Relaxed surfaces of SbRh2Mn2 (P-3m1)

Miller indices refer to the conventional cell with roughly a = 4.3 Å, c = 5.3 Å. A slab's termination, or an adsorbate's site, needn't be the most stable one. Unless it was free, the lattice is the bulk crystal's, which may come from another functional.

A (01-11) slab (6 Mn, 6 Rh and 3 Sb atoms), relaxed in RPBE:
15
Lattice="4.3962 0 0 -2.1981 6.5671 0 0 0 22.363" pbc="T T F"
Mn 2.198 3.831 7.656
Rh 0 5.318 7.726
Sb 0 0.222 7.848
Rh 2.198 1.47 8.676
Mn 0 3.153 9.083
Mn 0 5.706 10.284
Rh 0 0.853 10.52
Sb 2.198 2.207 11.181
Rh 0 3.56 11.842
Mn 2.198 5.274 12.078
Mn 0 1.26 13.279
Rh 2.198 2.943 13.686
Sb 0 4.192 14.513
Rh 2.198 5.662 14.635
Mn 2.198 0.582 14.706

A (01-11) slab with O added as an adsorbate (12 Mn, 1 O, 12 Rh and 6 Sb atoms, net moment 0.1 μB), relaxed in RPBE with the first 18 atoms held:
31
Lattice="2.1981 6.5671 0 -8.7924 0 0 0 0 22.363" pbc="T T F"
Mn -6.594 3.831 6.406
Mn -2.198 3.831 6.406
Rh -4.396 5.318 6.476
Rh 0 5.318 6.476
Sb -4.396 0.222 6.598
Sb 0 0.222 6.598
Rh -6.594 1.47 7.426
Rh -2.198 1.47 7.426
Mn -4.396 3.153 7.833
Mn 0 3.153 7.833
Mn -4.396 5.706 9.034
Mn 0 5.706 9.034
Rh -4.396 0.853 9.27
Rh 0 0.853 9.27
Sb -6.594 2.207 9.931
Sb -2.198 2.207 9.931
Rh -4.396 3.56 10.592
Rh 0 3.56 10.592
Mn -6.581 5.275 10.8
Mn -2.209 5.291 10.829
Mn -4.387 1.286 12.076
Mn -0.009 1.289 12.082
Rh -6.595 2.976 12.421
Rh -2.218 2.975 12.409
Sb -0.015 4.284 13.193
Sb -4.388 4.185 13.283
Rh -6.549 5.599 13.395
Rh -2.221 5.696 13.392
Mn -6.59 0.633 13.521
Mn -2.219 0.629 13.606
O -0.373 0.995 13.948

A (01-11) slab with O added as an adsorbate (12 Mn, 1 O, 12 Rh and 6 Sb atoms, net moment 0.1 μB), relaxed in RPBE with the first 18 atoms held:
31
Lattice="2.1981 6.5671 0 -8.7924 0 0 0 0 22.363" pbc="T T F"
Mn -6.594 3.831 6.406
Mn -2.198 3.831 6.406
Rh -4.396 5.318 6.476
Rh 0 5.318 6.476
Sb -4.396 0.222 6.598
Sb 0 0.222 6.598
Rh -6.594 1.47 7.426
Rh -2.198 1.47 7.426
Mn -4.396 3.153 7.833
Mn 0 3.153 7.833
Mn -4.396 5.706 9.034
Mn 0 5.706 9.034
Rh -4.396 0.853 9.27
Rh 0 0.853 9.27
Sb -6.594 2.207 9.931
Sb -2.198 2.207 9.931
Rh -4.396 3.56 10.592
Rh 0 3.56 10.592
Mn -6.593 5.251 10.762
Mn -2.202 5.316 10.858
Mn 0.017 1.258 12.016
Mn -4.402 1.308 12.139
Rh -6.582 2.965 12.42
Rh -2.203 2.983 12.414
Sb -4.351 4.248 13.244
Sb -0.042 4.27 13.208
Rh -6.59 5.542 13.347
Rh -2.199 5.755 13.442
Mn -6.721 0.676 13.67
Mn -2.059 0.691 13.652
O 0.015 0.967 13.944

A (01-11) slab (12 Mn, 12 Rh and 6 Sb atoms), relaxed in RPBE with the first 18 atoms held:
30
Lattice="2.1981 6.5671 0 -8.7924 0 0 0 0 22.363" pbc="T T F"
Mn -6.594 3.831 6.406
Mn -2.198 3.831 6.406
Rh -4.396 5.318 6.476
Rh 0 5.318 6.476
Sb -4.396 0.222 6.598
Sb 0 0.222 6.598
Rh -6.594 1.47 7.426
Rh -2.198 1.47 7.426
Mn -4.396 3.153 7.833
Mn 0 3.153 7.833
Mn -4.396 5.706 9.034
Mn 0 5.706 9.034
Rh -4.396 0.853 9.27
Rh 0 0.853 9.27
Sb -6.594 2.207 9.931
Sb -2.198 2.207 9.931
Rh -4.396 3.56 10.592
Rh 0 3.56 10.592
Mn -6.594 5.278 10.826
Mn -2.198 5.278 10.826
Mn -4.396 1.262 12.034
Mn 0 1.262 12.033
Rh -6.594 2.938 12.436
Rh -2.198 2.938 12.437
Sb -4.396 4.191 13.259
Sb 0 4.191 13.259
Mn -6.594 0.572 13.448
Mn -2.198 0.572 13.448
Rh -6.594 5.656 13.382
Rh -2.198 5.656 13.382

A (01-11) slab with CO added as an adsorbate (1 C, 12 Mn, 1 O, 12 Rh and 6 Sb atoms, net moment 0.1 μB), relaxed in RPBE with the first 18 atoms held:
32
Lattice="2.1981 6.5671 0 -8.7924 0 0 0 0 22.363" pbc="T T F"
Mn -6.594 3.831 6.406
Mn -2.198 3.831 6.406
Rh -4.396 5.318 6.476
Rh 0 5.318 6.476
Sb -4.396 0.222 6.598
Sb 0 0.222 6.598
Rh -6.594 1.47 7.426
Rh -2.198 1.47 7.426
Mn -4.396 3.153 7.833
Mn 0 3.153 7.833
Mn -4.396 5.706 9.034
Mn 0 5.706 9.034
Rh -4.396 0.853 9.27
Rh 0 0.853 9.27
Sb -6.594 2.207 9.931
Sb -2.198 2.207 9.931
Rh -4.396 3.56 10.592
Rh 0 3.56 10.592
Mn -6.596 5.274 10.804
Mn -2.199 5.26 10.778
Mn -4.386 1.249 12.031
Mn -0.021 1.261 12.033
Rh -6.597 2.92 12.418
Rh -2.205 3.007 12.421
Sb -4.412 4.154 13.279
Sb 0.003 4.156 13.283
Rh -6.609 5.625 13.343
Mn -6.633 0.532 13.363
Mn -2.172 0.575 13.415
Rh -2.2 5.655 13.659
C -4.409 0.114 15.218
O -4.425 0.688 16.234

A (01-11) slab with CO added as an adsorbate (1 C, 12 Mn, 1 O, 12 Rh and 6 Sb atoms, net moment 0.8 μB), relaxed in RPBE with the first 18 atoms held:
32
Lattice="2.1981 6.5671 0 -8.7924 0 0 0 0 22.363" pbc="T T F"
Mn -6.594 3.831 6.406
Mn -2.198 3.831 6.406
Rh -4.396 5.318 6.476
Rh 0 5.318 6.476
Sb -4.396 0.222 6.598
Sb 0 0.222 6.598
Rh -6.594 1.47 7.426
Rh -2.198 1.47 7.426
Mn -4.396 3.153 7.833
Mn 0 3.153 7.833
Mn -4.396 5.706 9.034
Mn 0 5.706 9.034
Rh -4.396 0.853 9.27
Rh 0 0.853 9.27
Sb -6.594 2.207 9.931
Sb -2.198 2.207 9.931
Rh -4.396 3.56 10.592
Rh 0 3.56 10.592
Mn -6.51 5.202 10.682
Mn -2.283 5.179 10.738
Mn 0.009 6.442 11.812
Mn -4.445 1.276 12.049
Mn 0.065 1.252 12.03
Rh -2.213 2.783 12.417
Rh -6.567 2.972 12.421
Rh -2.13 5.59 13.239
Sb -4.36 4.189 13.264
Mn -6.558 0.523 13.387
Sb -0.018 3.985 13.397
Rh -6.665 5.633 13.477
C -0.252 0.205 14.948
O -0.41 0.839 15.914

A (01-11) slab with O added as an adsorbate (12 Mn, 1 O, 12 Rh and 6 Sb atoms, net moment 0.5 μB), relaxed in RPBE with the first 18 atoms held:
31
Lattice="2.1981 6.5671 0 -8.7924 0 0 0 0 22.363" pbc="T T F"
Mn -6.594 3.831 6.406
Mn -2.198 3.831 6.406
Rh -4.396 5.318 6.476
Rh 0 5.318 6.476
Sb -4.396 0.222 6.598
Sb 0 0.222 6.598
Rh -6.594 1.47 7.426
Rh -2.198 1.47 7.426
Mn -4.396 3.153 7.833
Mn 0 3.153 7.833
Mn -4.396 5.706 9.034
Mn 0 5.706 9.034
Rh -4.396 0.853 9.27
Rh 0 0.853 9.27
Sb -6.594 2.207 9.931
Sb -2.198 2.207 9.931
Rh -4.396 3.56 10.592
Rh 0 3.56 10.592
Mn -6.502 5.208 10.721
Mn -2.296 5.186 10.737
Mn -0.012 6.443 11.746
Mn 0.041 1.311 12.051
Mn -4.424 1.344 12.172
Rh -2.207 2.905 12.414
Rh -6.625 2.954 12.416
Sb -4.406 4.327 13.148
Rh -6.705 5.661 13.243
Rh -2.089 5.611 13.309
Sb -0.026 4.01 13.485
Mn -6.704 0.581 13.562
O -4.899 0.924 13.941

A (01-11) slab (12 Mn, 12 Rh and 6 Sb atoms, net moment 0.6 μB), relaxed in RPBE with the first 18 atoms held:
30
Lattice="2.1981 6.5671 0 -8.7924 0 0 0 0 22.363" pbc="T T F"
Mn -6.594 3.831 6.406
Mn -2.198 3.831 6.406
Rh -4.396 5.318 6.476
Rh 0 5.318 6.476
Sb -4.396 0.222 6.598
Sb 0 0.222 6.598
Rh -6.594 1.47 7.426
Rh -2.198 1.47 7.426
Mn -4.396 3.153 7.833
Mn 0 3.153 7.833
Mn -4.396 5.706 9.034
Mn 0 5.706 9.034
Rh -4.396 0.853 9.27
Rh 0 0.853 9.27
Sb -6.594 2.207 9.931
Sb -2.198 2.207 9.931
Rh -4.396 3.56 10.592
Rh 0 3.56 10.592
Mn -6.493 5.215 10.741
Mn -2.285 5.176 10.755
Mn 0.002 6.461 11.792
Mn -4.459 1.273 12.047
Mn 0.055 1.283 12.036
Rh -2.219 2.791 12.431
Rh -6.58 2.92 12.444
Sb -4.381 4.24 13.222
Rh -6.671 5.634 13.267
Rh -2.132 5.613 13.26
Mn -6.598 0.525 13.426
Sb -0.023 4.008 13.404
